Relaxed structures: R-3c Al2O3(0001) on F-43m CdTe(111)B

4 cells of Al2O3(0001) on 4 of CdTe(111)B, with [11-20] along [10-1]; the film is strained by −2.8% and −2.8% in the plane and +1.5% along its normal. The learned potential PET-MAD placed the film on the substrate, for up to three pairs of terminations. DFT then relaxed up to 6 Å on each side of the interface, with the rest of the substrate held and the rest of the film rigid, and the same atoms of each slab alone.

The interface (64 Al, 24 Cd, 96 O and 24 Te atoms), relaxed in r2SCAN+rVV10:
208
Lattice="9.2304 0 0 4.6152 7.9938 0 0 0 51.2" pbc="T T F"
Cd 11.536 4.221 6.731
Te 4.873 5.19 6.749
Te 8.969 5.186 6.745
Cd 9.428 7.893 6.73
Cd 13.668 7.9 6.73
Te 2.317 1.34 6.779
Te 6.928 1.641 6.754
Cd 2.31 1.333 9.623
Cd 6.924 1.347 9.577
Cd 4.63 5.322 9.574
Cd 9.219 5.322 9.571
Te 4.615 2.665 10.546
Te 9.23 2.665 10.546
Te 6.923 6.662 10.546
Te 11.538 6.662 10.546
Cd 4.615 2.665 13.372
Cd 9.23 2.665 13.372
Cd 6.923 6.662 13.372
Cd 11.538 6.662 13.372
Te 0 0 14.314
Te 4.615 0 14.314
Te 2.308 3.997 14.314
Te 6.923 3.997 14.314
Cd 0 0 17.14
Cd 4.615 0 17.14
Cd 2.308 3.997 17.14
Cd 6.923 3.997 17.14
Te 2.308 1.332 18.082
Te 6.923 1.332 18.082
Te 4.615 5.329 18.082
Te 9.23 5.329 18.082
Cd 2.308 1.332 20.909
Cd 6.923 1.332 20.909
Cd 4.615 5.329 20.909
Cd 9.23 5.329 20.909
Te 4.615 2.663 21.826
Te 9.228 2.662 21.826
Te 11.535 6.662 21.826
Te 6.921 6.66 21.893
Cd 4.56 2.723 24.64
Cd 9.314 2.686 24.639
Cd 11.534 6.576 24.64
Cd 6.934 6.66 24.727
Te 4.652 0.03 25.612
Te 9.197 0.005 25.611
Te 2.309 3.992 25.649
Te 6.942 3.954 25.611
Cd 6.919 1.325 27.131
Al 2.306 3.993 28.389
Al 6.928 4.096 28.42
Al 4.7 7.93 28.419
Al 9.135 7.944 28.423
O 6.199 0.057 28.832
O 8.382 1.339 28.827
O 6.18 2.588 28.83
O 1.691 0.038 28.866
O 3.791 1.402 28.86
O 1.525 2.56 28.861
O 3.937 4.033 28.862
O 8.549 4.001 28.86
O 6.037 5.437 28.866
O 10.685 5.385 28.861
O 8.418 6.502 28.866
O 3.806 6.575 28.86
Al 4.607 2.676 29.782
Al 9.244 2.658 29.781
Al 11.526 6.644 29.782
Al 6.92 6.657 29.821
Al 2.318 1.341 30.027
Al 4.595 5.329 30.027
Al 9.233 5.307 30.027
Al 6.92 1.328 30.138
O 5.342 1.424 31.046
O 9.945 1.411 31.03
O 7.793 2.646 31.046
O 5.336 3.906 31.03
O 10.095 6.66 31.031
O 12.242 7.907 31.046
O 3.18 2.649 31.055
O 9.935 3.905 31.054
O 7.651 5.412 31.055
O 12.261 5.422 31.054
O 5.477 6.647 31.055
O 7.634 7.912 31.054
Al 2.305 3.992 31.922
Al 6.921 3.998 31.93
Al 4.618 7.986 31.93
Al 9.223 7.987 31.93
Al 4.609 2.664 32.375
Al 9.233 2.662 32.375
Al 6.921 6.657 32.38
Al 11.535 6.652 32.375
O 3.901 1.227 33.246
O 8.516 1.227 33.246
O 1.595 2.76 33.246
O 6.21 2.76 33.246
O 3.729 3.994 33.246
O 8.344 3.994 33.246
O 6.208 5.224 33.246
O 10.823 5.224 33.246
O 3.902 6.757 33.246
O 8.518 6.757 33.246
O 6.036 7.991 33.246
O 10.651 7.991 33.246
Al 2.305 1.328 34.119
Al 6.921 1.328 34.119
Al 4.613 5.325 34.119
Al 9.228 5.325 34.119
Al 2.306 3.992 34.565
Al 6.921 3.992 34.565
Al 4.613 7.989 34.565
Al 9.229 7.989 34.565
O 3.019 0.096 35.438
O 7.634 0.096 35.438
O 0.882 1.327 35.438
O 5.497 1.327 35.438
O 3.016 2.561 35.437
O 7.632 2.561 35.437
O 5.326 4.093 35.438
O 9.941 4.093 35.438
O 3.19 5.324 35.438
O 7.805 5.324 35.438
O 5.324 6.557 35.437
O 9.939 6.557 35.437
Al 4.613 2.66 36.309
Al 9.228 2.66 36.309
Al 6.921 6.657 36.309
Al 11.536 6.657 36.309
Al 2.305 1.328 36.756
Al 6.921 1.328 36.756
Al 4.613 5.325 36.756
Al 9.228 5.325 36.756
O 3.902 1.427 37.628
O 8.518 1.427 37.628
O 6.036 2.661 37.628
O 10.651 2.661 37.628
O 3.901 3.892 37.628
O 8.516 3.892 37.628
O 6.21 5.424 37.628
O 10.825 5.424 37.628
O 8.344 6.658 37.628
O 12.959 6.658 37.628
O 6.208 7.889 37.628
O 10.823 7.889 37.628
Al 2.305 3.993 38.501
Al 6.921 3.993 38.501
Al 4.613 7.989 38.501
Al 9.228 7.989 38.501
Al 4.613 2.66 38.946
Al 9.229 2.66 38.946
Al 6.921 6.657 38.946
Al 11.536 6.657 38.946
O 0.709 1.228 39.818
O 5.324 1.228 39.818
O 3.019 2.761 39.82
O 7.634 2.761 39.82
O 5.497 3.991 39.82
O 10.113 3.991 39.82
O 3.016 5.225 39.818
O 7.632 5.225 39.818
O 5.326 6.757 39.82
O 9.941 6.757 39.82
O 7.805 7.988 39.82
O 12.42 7.988 39.82
Al 2.305 1.328 40.695
Al 6.921 1.328 40.695
Al 4.613 5.325 40.695
Al 9.228 5.325 40.695
Al 2.305 3.993 41.127
Al 6.921 3.993 41.127
Al 4.613 7.99 41.127
Al 9.228 7.99 41.127
O 1.588 0.077 42.02
O 6.204 0.077 42.02
O 3.748 1.333 42.019
O 8.363 1.333 42.019
O 1.58 2.576 42.02
O 6.195 2.576 42.02
O 3.896 4.074 42.02
O 8.511 4.074 42.02
O 6.056 5.33 42.019
O 10.671 5.33 42.019
O 3.888 6.573 42.02
O 8.503 6.573 42.02
Al 4.613 2.66 43.034
Al 9.228 2.66 43.034
Al 6.92 6.657 43.034
Al 11.536 6.657 43.034
Al 2.305 1.328 43.277
Al 6.92 1.328 43.277
Al 4.613 5.325 43.277
Al 9.228 5.325 43.277
O 5.404 1.444 44.208
O 10.02 1.444 44.208
O 3.163 2.583 44.208
O 7.779 2.583 44.208
O 5.27 3.955 44.209
O 9.885 3.955 44.209
O 7.712 5.441 44.208
O 12.327 5.441 44.208
O 5.471 6.58 44.208
O 10.086 6.58 44.208
O 7.577 7.952 44.209
O 12.193 7.952 44.209
Al 2.305 3.993 44.462
Al 6.921 3.993 44.462
Al 4.613 7.99 44.462
Al 9.228 7.99 44.462

The strained slab of R-3c Al2O3(0001) alone (64 Al and 96 O atoms), relaxed in r2SCAN+rVV10:
160
Lattice="9.2304 0 0 4.6152 7.9938 0 0 0 30.24" pbc="T T F"
Al 2.306 3.991 7.207
Al 6.922 3.991 7.207
Al 4.614 7.988 7.207
Al 9.229 7.988 7.207
O 1.649 0.032 7.441
O 6.265 0.032 7.441
O 3.757 1.405 7.441
O 8.372 1.406 7.441
O 1.513 2.543 7.441
O 6.128 2.543 7.441
O 3.957 4.029 7.441
O 8.572 4.029 7.441
O 6.064 5.402 7.441
O 10.679 5.402 7.441
O 3.821 6.54 7.441
O 8.436 6.54 7.441
Al 4.614 2.659 8.371
Al 9.229 2.659 8.371
Al 6.922 6.656 8.371
Al 11.537 6.656 8.371
Al 2.306 1.327 8.615
Al 6.922 1.327 8.615
Al 4.614 5.324 8.615
Al 9.229 5.324 8.615
O 5.339 1.412 9.63
O 9.954 1.412 9.63
O 3.171 2.655 9.63
O 7.787 2.655 9.63
O 5.332 3.91 9.63
O 9.947 3.911 9.63
O 7.647 5.409 9.63
O 12.262 5.409 9.63
O 5.479 6.652 9.63
O 10.095 6.652 9.63
O 7.639 7.907 9.63
O 12.254 7.907 9.63
Al 2.307 3.991 10.526
Al 6.922 3.991 10.526
Al 4.614 7.988 10.526
Al 9.229 7.988 10.526
Al 4.614 2.659 10.958
Al 9.229 2.659 10.958
Al 6.922 6.656 10.958
Al 11.537 6.656 10.958
O 3.902 1.226 11.834
O 8.517 1.226 11.834
O 1.596 2.759 11.834
O 6.211 2.759 11.834
O 3.73 3.993 11.834
O 8.345 3.993 11.834
O 6.21 5.223 11.834
O 10.825 5.223 11.834
O 3.903 6.756 11.834
O 8.519 6.756 11.834
O 6.037 7.99 11.834
O 10.653 7.99 11.834
Al 2.307 1.327 12.707
Al 6.922 1.327 12.707
Al 4.614 5.324 12.707
Al 9.23 5.324 12.707
Al 2.307 3.992 13.152
Al 6.922 3.992 13.152
Al 4.614 7.988 13.152
Al 9.23 7.988 13.152
O 3.02 0.095 14.026
O 7.635 0.095 14.026
O 0.883 1.326 14.026
O 5.498 1.326 14.026
O 3.018 2.56 14.024
O 7.633 2.56 14.024
O 5.327 4.092 14.026
O 9.943 4.092 14.026
O 3.191 5.323 14.026
O 7.806 5.323 14.026
O 5.325 6.557 14.024
O 9.94 6.557 14.024
Al 4.614 2.659 14.897
Al 9.229 2.659 14.897
Al 6.922 6.656 14.897
Al 11.537 6.656 14.897
Al 2.307 1.327 15.344
Al 6.922 1.327 15.344
Al 4.614 5.324 15.344
Al 9.229 5.324 15.344
O 3.903 1.427 16.216
O 8.519 1.427 16.216
O 6.037 2.661 16.216
O 10.653 2.661 16.216
O 3.902 3.891 16.216
O 8.517 3.891 16.216
O 6.211 5.423 16.216
O 10.826 5.423 16.216
O 8.345 6.657 16.216
O 12.96 6.657 16.216
O 6.21 7.888 16.216
O 10.825 7.888 16.216
Al 2.307 3.992 17.089
Al 6.922 3.992 17.089
Al 4.614 7.989 17.089
Al 9.23 7.989 17.089
Al 4.614 2.659 17.534
Al 9.23 2.659 17.534
Al 6.922 6.656 17.534
Al 11.537 6.656 17.534
O 0.71 1.227 18.406
O 5.325 1.227 18.406
O 3.02 2.76 18.408
O 7.635 2.76 18.408
O 5.498 3.99 18.408
O 10.114 3.99 18.408
O 3.018 5.224 18.406
O 7.633 5.224 18.406
O 5.327 6.757 18.408
O 9.943 6.757 18.408
O 7.806 7.987 18.408
O 12.421 7.987 18.408
Al 2.307 1.327 19.283
Al 6.922 1.327 19.283
Al 4.614 5.324 19.283
Al 9.229 5.324 19.283
Al 2.307 3.992 19.715
Al 6.922 3.992 19.715
Al 4.614 7.989 19.715
Al 9.229 7.989 19.715
O 1.589 0.076 20.607
O 6.205 0.076 20.607
O 3.749 1.332 20.607
O 8.364 1.332 20.607
O 1.581 2.575 20.608
O 6.197 2.575 20.608
O 3.897 4.073 20.607
O 8.512 4.073 20.607
O 6.057 5.329 20.607
O 10.672 5.329 20.607
O 3.889 6.572 20.608
O 8.504 6.572 20.608
Al 4.614 2.659 21.622
Al 9.229 2.659 21.622
Al 6.921 6.656 21.622
Al 11.537 6.656 21.622
Al 2.306 1.327 21.865
Al 6.922 1.327 21.865
Al 4.614 5.324 21.865
Al 9.229 5.324 21.865
O 5.406 1.443 22.796
O 10.021 1.443 22.796
O 3.165 2.582 22.796
O 7.78 2.582 22.796
O 5.271 3.954 22.797
O 9.886 3.954 22.797
O 7.713 5.44 22.796
O 12.328 5.44 22.796
O 5.472 6.579 22.796
O 10.088 6.579 22.796
O 7.579 7.951 22.797
O 12.194 7.951 22.797
Al 2.307 3.992 23.05
Al 6.922 3.992 23.05
Al 4.614 7.989 23.05
Al 9.229 7.989 23.05

The interface (64 Al, 24 Cd, 96 O and 24 Te atoms), relaxed in r2SCAN+rVV10:
208
Lattice="9.2304 0 0 4.6152 7.9938 0 0 0 53.76" pbc="T T F"
Te 2.314 3.997 6.563
Cd 2.31 1.56 8.251
Cd 4.422 5.212 8.258
Cd 9.438 5.22 8.259
Te 6.926 6.665 8.914
Cd 6.931 1.343 9.367
Te 4.593 2.676 9.577
Te 9.264 2.684 9.575
Te 11.545 6.642 9.574
Cd 4.615 2.665 12.347
Cd 9.23 2.665 12.347
Cd 6.923 6.662 12.347
Cd 11.538 6.662 12.347
Te 0 0 13.289
Te 4.615 0 13.289
Te 2.308 3.997 13.289
Te 6.923 3.997 13.289
Cd 0 0 16.115
Cd 4.615 0 16.115
Cd 2.308 3.997 16.115
Cd 6.923 3.997 16.115
Te 2.308 1.332 17.057
Te 6.923 1.332 17.057
Te 4.615 5.329 17.057
Te 9.23 5.329 17.057
Cd 2.308 1.332 19.883
Cd 6.923 1.332 19.883
Cd 4.615 5.329 19.883
Cd 9.23 5.329 19.883
Te 4.615 2.665 20.825
Te 9.23 2.665 20.825
Te 6.923 6.662 20.825
Te 11.538 6.662 20.825
Cd 4.589 2.661 23.648
Cd 9.236 2.664 23.647
Cd 6.921 6.688 23.646
Cd 11.534 6.67 23.656
Te 6.91 4.003 24.458
Te 0.008 0.014 24.63
Te 4.594 0.014 24.633
Te 11.524 3.987 24.631
Cd 6.891 4.003 27.235
Cd 11.5 4.522 27.427
Cd 9.658 7.749 27.435
Cd 13.382 7.738 27.421
Te 6.912 1.473 28.434
Te 4.696 5.263 28.435
Te 9.077 5.275 28.434
Al 6.889 1.352 31.239
Al 4.575 5.353 31.239
Al 9.196 5.357 31.239
O 3.941 1.322 31.552
O 8.529 1.32 31.591
Al 2.271 1.356 31.62
O 6.108 2.8 31.58
O 10.696 2.82 31.553
O 3.726 3.95 31.589
O 8.333 3.958 31.582
O 6.218 5.306 31.582
O 10.84 5.324 31.574
O 8.405 6.794 31.588
O 13.012 6.794 31.573
O 6.021 7.92 31.552
O 10.653 7.939 31.574
Al 4.596 2.693 32.499
Al 9.182 2.701 32.5
Al 6.882 6.669 32.5
Al 11.502 6.686 32.509
Al 4.597 0.019 32.741
Al 9.181 0.011 32.742
Al 11.497 4.039 32.742
Al 6.886 4.021 32.757
O 9.936 1.432 33.734
O 3.12 2.674 33.733
O 7.604 7.957 33.733
O 5.293 1.438 33.766
O 7.76 2.695 33.773
O 5.302 3.927 33.773
O 9.92 3.933 33.767
O 7.598 5.44 33.773
O 12.214 5.434 33.769
O 5.446 6.693 33.767
O 10.062 6.695 33.769
O 12.23 7.928 33.769
Al 2.271 1.357 34.68
Al 6.887 1.354 34.652
Al 4.577 5.354 34.651
Al 9.196 5.355 34.652
Al 4.586 2.688 35.09
Al 9.191 2.695 35.09
Al 6.883 6.679 35.09
Al 11.502 6.686 35.093
O 1.559 0.125 35.965
O 6.174 0.125 35.965
O 3.694 1.355 35.966
O 8.31 1.355 35.966
O 1.56 2.589 35.966
O 6.176 2.589 35.966
O 3.867 4.122 35.965
O 8.482 4.122 35.965
O 6.002 5.352 35.966
O 10.617 5.352 35.966
O 3.868 6.586 35.966
O 8.483 6.586 35.966
Al 4.579 0.024 36.839
Al 9.194 0.024 36.839
Al 6.887 4.021 36.839
Al 11.502 4.021 36.839
Al 2.272 1.356 37.284
Al 6.887 1.356 37.284
Al 4.579 5.353 37.284
Al 9.194 5.353 37.284
O 3.156 0.025 38.158
O 7.771 0.025 38.158
O 5.292 1.256 38.157
O 9.907 1.256 38.157
O 2.982 2.788 38.156
O 7.598 2.788 38.156
O 5.463 4.022 38.158
O 10.078 4.022 38.158
O 7.6 5.253 38.157
O 12.215 5.253 38.157
O 5.29 6.785 38.156
O 9.905 6.785 38.156
Al 4.579 2.689 39.028
Al 9.194 2.689 39.028
Al 6.887 6.686 39.028
Al 11.502 6.686 39.028
Al 4.579 0.024 39.476
Al 9.194 0.024 39.476
Al 6.887 4.021 39.476
Al 11.502 4.021 39.476
O 3.867 1.457 40.347
O 8.482 1.457 40.347
O 6.002 2.687 40.348
O 10.617 2.687 40.348
O 3.868 3.921 40.348
O 8.483 3.921 40.348
O 6.174 5.454 40.347
O 10.789 5.454 40.347
O 8.31 6.684 40.348
O 12.925 6.684 40.348
O 6.176 7.918 40.348
O 10.791 7.918 40.348
Al 2.271 1.356 41.221
Al 6.887 1.356 41.221
Al 4.579 5.353 41.221
Al 9.194 5.353 41.221
Al 4.579 2.689 41.666
Al 9.194 2.689 41.666
Al 6.887 6.686 41.666
Al 11.502 6.686 41.666
O 2.982 0.124 42.538
O 7.598 0.124 42.538
O 0.848 1.358 42.539
O 5.463 1.358 42.539
O 2.984 2.588 42.539
O 7.6 2.588 42.539
O 5.29 4.121 42.538
O 9.905 4.121 42.538
O 3.156 5.355 42.539
O 7.771 5.355 42.539
O 5.292 6.585 42.539
O 9.907 6.585 42.539
Al 4.579 0.024 43.414
Al 9.194 0.024 43.414
Al 6.886 4.021 43.414
Al 11.502 4.021 43.414
Al 2.271 1.356 43.846
Al 6.887 1.356 43.846
Al 4.579 5.353 43.846
Al 9.194 5.353 43.846
O 1.406 0.019 44.739
O 6.021 0.019 44.739
O 3.862 1.275 44.739
O 8.477 1.275 44.739
O 6.161 2.773 44.739
O 10.777 2.773 44.739
O 3.714 4.016 44.739
O 8.329 4.016 44.739
O 6.169 5.272 44.739
O 10.785 5.272 44.739
O 8.469 6.77 44.739
O 13.084 6.77 44.739
Al 4.579 2.688 45.753
Al 9.194 2.688 45.753
Al 6.886 6.685 45.753
Al 11.501 6.685 45.753
Al 4.579 0.024 45.996
Al 9.194 0.024 45.996
Al 6.886 4.021 45.996
Al 11.502 4.021 45.996
O 5.236 1.394 46.929
O 9.851 1.394 46.929
O 3.129 2.766 46.927
O 7.745 2.766 46.927
O 5.37 3.905 46.927
O 9.986 3.905 46.927
O 7.543 5.391 46.929
O 12.159 5.391 46.929
O 5.437 6.763 46.927
O 10.052 6.763 46.927
O 7.678 7.902 46.927
O 12.293 7.902 46.927
Al 2.271 1.356 47.182
Al 6.886 1.356 47.182
Al 4.579 5.353 47.182
Al 9.194 5.353 47.182
